Relaxed surfaces of Pb3Pd3Bi4 (Fmmm)

Miller indices refer to the conventional cell with roughly a = 9.6 Å, b = 9.6 Å, c = 44.5 Å. A slab's termination, or an adsorbate's site, needn't be the most stable one. Unless it was free, the lattice is the bulk crystal's, which may come from another functional.

A (001) slab (16 Bi, 12 Pb and 12 Pd atoms), relaxed in r2SCAN+rVV10 with the first 23 atoms held:
40
Lattice="6.7635 0 0 0.0364 6.7634 0 0 0 35.33" pbc="T T F"
Pb 5.666 1.103 12.099
Pb 2.292 2.279 12.122
Pb 4.508 4.484 12.122
Pb 1.134 5.66 12.099
Pd 3.382 0 13.615
Pd 0.018 3.382 13.615
Pb 1.108 1.102 15.108
Pb 4.497 2.279 15.131
Pb 2.303 4.485 15.131
Pb 5.692 5.661 15.108
Pd 3.382 0 16.601
Pd 0.018 3.382 16.601
Bi 1.742 1.733 18.295
Bi 5.113 1.66 18.307
Bi 5.058 5.031 18.295
Bi 1.687 5.104 18.307
Pd 3.4 3.382 20
Bi 1.682 1.673 21.68
Bi 5.049 1.724 21.714
Bi 1.751 5.039 21.714
Bi 5.117 5.09 21.68
Pd 3.382 0 23.409
Pd 0.018 3.382 23.409
Pd 0 0 7.871
Bi 1.746 1.736 8.936
Bi 5.054 5.027 8.936
Bi 5.024 1.749 8.964
Bi 1.776 5.014 8.964
Pd 3.382 0 10.627
Pd 0.018 3.382 10.627
Pb 5.659 1.111 24.929
Pb 2.289 2.277 24.908
Pb 4.511 4.487 24.908
Pb 1.141 5.653 24.929
Pd 3.382 0 26.416
Pd 0.018 3.382 26.416
Bi 1.567 1.559 28.059
Bi 4.946 1.827 28.057
Bi 1.854 4.936 28.057
Bi 5.233 5.204 28.059

A (001) slab (16 Bi, 12 Pb and 12 Pd atoms), relaxed in r2SCAN+rVV10 with the first 23 atoms held:
40
Lattice="6.7635 0 0 0.0364 6.7634 0 0 0 35.3184" pbc="T T F"
Pd 3.382 0 11.923
Pd 0.018 3.382 11.923
Pb 1.108 1.102 13.415
Pb 4.497 2.279 13.439
Pb 2.303 4.485 13.439
Pb 5.692 5.661 13.415
Pd 3.382 0 14.908
Pd 0.018 3.382 14.908
Bi 1.742 1.733 16.603
Bi 5.113 1.66 16.615
Bi 5.058 5.031 16.603
Bi 1.687 5.104 16.615
Pd 3.4 3.382 18.307
Bi 1.682 1.673 19.988
Bi 5.049 1.724 20.022
Bi 1.751 5.039 20.022
Bi 5.117 5.09 19.988
Pd 3.382 0 21.717
Pd 0.018 3.382 21.717
Pb 5.673 1.097 23.198
Pb 2.304 2.292 23.198
Pb 4.495 4.471 23.198
Pb 1.127 5.667 23.198
Bi 1.537 1.529 7.27
Bi 4.924 1.849 7.284
Bi 1.876 4.914 7.284
Bi 5.263 5.235 7.27
Pd 3.382 0 8.894
Pd 0.018 3.382 8.894
Pb 5.656 1.114 10.405
Pb 2.281 2.269 10.39
Pb 4.519 4.494 10.39
Pb 1.144 5.65 10.405
Pd 3.382 0 24.683
Pd 0.018 3.382 24.683
Bi 1.65 1.641 26.362
Bi 5.14 1.632 26.381
Bi 1.66 5.131 26.381
Bi 5.15 5.122 26.362
Pd 3.4 3.382 27.432
